Relaxed structures: Al0.9375Ga0.0625As0.5625P0.4375/Al0.1875Ga0.8125As on GaAs(001)

Each layer is strained to the substrate's lattice, and an alloy is one quasirandom cell.

A superlattice of the two layers (Al27As39Ga21P9), relaxed in r2SCAN:
96
Lattice="7.9917 0 0 0 7.9917 0 0 0 33.46" pbc="T T T"
Al 3.999 7.991 0.65
Al 4.036 3.996 0.683
Al 7.951 4.006 0.699
Al 7.989 7.98 0.666
As 2.007 4.002 2.066
P 5.984 4.002 2.053
As 2.006 7.983 2.069
As 5.985 7.985 2.071
Al 5.99 2.048 3.417
Al 5.95 5.943 3.443
Al 1.999 1.998 3.467
Al 2.044 5.991 3.493
P 4.013 5.975 4.835
As 7.977 5.978 4.827
As 4.011 2.015 4.853
As 7.974 2.014 4.852
Al 4 4.047 6.239
Ga 4.045 7.939 6.192
Al 7.941 7.978 6.222
Al 7.989 4.011 6.27
P 2.005 4.023 7.569
P 5.987 4.02 7.571
As 2.003 7.969 7.574
P 5.988 7.968 7.574
Al 5.986 2 8.847
Al 2.006 2.05 8.892
Al 5.993 5.99 8.926
Al 2 5.946 8.972
As 4.012 2.013 10.277
As 7.976 2.011 10.276
P 4.012 5.978 10.27
P 7.976 5.978 10.269
Al 3.999 7.945 11.607
Al 7.988 7.937 11.617
Al 4.047 4.043 11.656
Al 7.94 4.049 11.664
As 2.005 4.022 13.017
P 5.986 4.024 13.037
As 2.004 7.965 13.021
As 5.987 7.968 13.027
Al 1.998 2.002 14.392
Al 5.992 2.042 14.361
Al 5.948 5.955 14.434
Al 2.045 5.989 14.466
As 4.003 2.005 15.785
As 7.982 2.003 15.788
P 4.004 5.987 15.811
As 7.984 5.99 15.806
Al 7.982 0.002 17.2
Ga 0 3.996 17.213
Ga 3.996 4.032 17.179
Ga 4.005 7.958 17.169
As 2.008 4.001 18.605
As 5.984 4.001 18.607
As 2.005 7.987 18.586
As 5.987 7.986 18.604
Ga 2.01 1.995 20.003
Ga 5.981 1.998 20.008
Ga 2.001 5.998 20.013
Ga 5.99 5.994 20.02
As 0.001 1.997 21.412
As 3.994 1.997 21.431
As 0.002 5.995 21.428
As 3.994 5.994 21.432
Al 0 0.003 22.829
Ga 3.996 0 22.843
Al 0.001 3.993 22.827
Ga 3.995 3.996 22.842
As 1.994 0.001 24.248
As 5.998 0.001 24.248
As 1.995 3.995 24.246
As 5.997 3.995 24.247
Ga 2.001 1.999 25.662
Ga 5.991 1.998 25.663
Ga 2.001 5.992 25.661
Ga 5.991 5.993 25.662
As 0.002 1.994 27.073
As 3.995 1.996 27.075
As 0.001 5.997 27.073
As 3.995 5.995 27.077
Al 0.004 0 28.487
Ga 3.993 0.001 28.492
Ga 0 3.995 28.476
Ga 3.996 3.995 28.483
As 1.994 0.002 29.909
As 5.998 0.002 29.892
As 1.996 3.994 29.892
As 5.996 3.993 29.889
Ga 1.995 2.007 31.32
Ga 5.997 1.998 31.308
Ga 1.999 5.984 31.31
Ga 5.993 5.993 31.295
As 4.003 2.007 32.722
As 7.985 2.006 32.741
As 4.003 5.984 32.719
As 7.984 5.984 32.721
